Relaxed structures from a DFT study of the aqueous cleavage of the Si-N bond of SiF3-NHSiH3 (a cluster model of silicon nitride) by NH3; 3 further explicit waters

They can include metastable forms and fragments. Learned potentials proposed many of the starting structures.

The reactants' complex (3 F, 13 H, 2 N, 3 O and 2 Si atoms, singlet), relaxed in B3LYP-D4 in a continuum of water:
23
pbc="F F F"
F -2.128 -0.035 -0.12
Si -1.309 1.26 -0.627
F -2.315 1.916 -1.706
F -1.464 2.256 0.634
N 0.204 0.94 -1.114
Si 1.221 1.584 -2.31
N -0.919 -2.395 1.238
O 1.73 0.706 1.224
O -0.208 -0.24 2.884
O 0.585 -1.817 -1.044
H 1.211 0.815 0.377
H 2.052 0.512 -2.93
H 2.185 2.588 -1.768
H 0.495 2.262 -3.424
H -0.649 -3.284 1.672
H -0.377 -2.249 0.349
H -0.716 -1.601 1.895
H -1.922 -2.417 1.027
H -0.894 0.441 2.952
H 0.506 0.167 2.327
H 2.043 1.596 1.444
H 0.225 -2.179 -1.867
H 0.445 -0.828 -1.112

The products' complex (3 F, 13 H, 2 N, 3 O and 2 Si atoms, singlet), relaxed in B3LYP-D4 in a continuum of water:
23
pbc="F F F"
F 1.365 -1.049 -2.351
Si 1.059 -0.761 -0.689
F 2.642 -0.119 -0.514
F 0.449 0.796 -1.05
N -1.125 1.346 1.341
Si -0.618 2.935 0.609
N 1.904 -2.525 -0.374
O 0.771 -0.57 1.034
O -0.511 -1.529 -0.815
O -2.786 -0.229 -0.265
H -1.912 0.895 0.811
H -1.261 3.965 1.453
H -1.139 2.992 -0.766
H 0.848 3.027 0.703
H 2.089 -2.689 0.62
H 1.312 -3.296 -0.693
H 2.799 -2.611 -0.863
H -3.07 0.212 -1.08
H -0.347 0.616 1.294
H -0.659 -1.87 -1.707
H -1.418 1.43 2.322
H -1.952 -0.722 -0.511
H 1.56 -0.247 1.491

An intermediate (3 F, 13 H, 2 N, 3 O and 2 Si atoms, singlet), relaxed in B3LYP-D4 in a continuum of water:
23
pbc="F F F"
F -2.994 1.046 -0.026
Si -1.909 -0.259 0.202
F -0.833 -1.567 0.47
F -3.184 -1.274 0.431
N -1.248 -0.049 -1.394
Si -0.288 -1.224 -2.246
N 1.249 -0.369 2.364
O 0.77 2.033 -0.981
O -1.285 0.462 1.587
O 2.745 0.503 0.158
H 0.042 1.376 -1.082
H -0.177 -0.747 -3.65
H 1.081 -1.332 -1.687
H -0.888 -2.582 -2.272
H 1.595 0.052 3.232
H 1.866 -0.09 1.561
H 0.274 -0.041 2.164
H 1.251 -1.389 2.462
H -1.782 0.58 -1.995
H -1.656 1.331 1.797
H 0.428 2.691 -0.356
H 2.066 1.08 -0.276
H 2.875 -0.23 -0.463

An intermediate (3 F, 13 H, 2 N, 3 O and 2 Si atoms, singlet), relaxed in B3LYP-D4 in a continuum of water:
23
pbc="F F F"
F -1.8 0.602 0.286
Si -0.815 -0.747 0.516
F 0.173 -2.118 0.766
F -2.005 -1.757 -0.163
N -0.08 -0.521 -1.267
Si 1.396 -1.453 -1.706
N -1.668 -1.046 2.231
O 0.649 2.895 0.786
O 0.393 0.275 1.226
O 0.693 2.231 -1.868
H 0.577 1.927 1.015
H 2.438 -1.178 -0.699
H 1.835 -0.96 -3.032
H 1.05 -2.883 -1.795
H -1.428 -1.959 2.627
H -1.391 -0.341 2.92
H -2.69 -1.013 2.162
H 1.506 3.178 1.137
H 0.689 2.593 -0.947
H 0.117 0.488 -1.43
H 1.192 -0.19 1.507
H 0.002 2.724 -2.336
H -0.829 -0.747 -1.934

An intermediate (3 F, 13 H, 2 N, 3 O and 2 Si atoms, singlet), relaxed in B3LYP-D4 in a continuum of water:
23
pbc="F F F"
F 2.795 0.547 0.122
Si 1.234 0.963 -0.324
F 1.559 0.639 -1.893
F 1.484 2.514 0.136
N -0.54 1.547 -0.926
Si -1.78 1.831 0.354
N 1.852 -1.618 2.34
O 0.493 -0.118 0.654
O -1.728 -0.571 -2.526
O -1.133 -2.116 -0.336
H -0.423 2.389 -1.502
H -2.753 2.806 -0.187
H -2.44 0.543 0.633
H -1.114 2.383 1.549
H 2.4 -2.333 1.854
H -1.181 -0.832 -3.282
H -1.531 -1.238 -1.823
H 2.512 -1.08 2.907
H -0.546 -2.866 -0.517
H 1.067 -0.686 1.308
H -0.547 -1.423 0.051
H -0.915 0.828 -1.583
H 1.236 -2.111 2.991
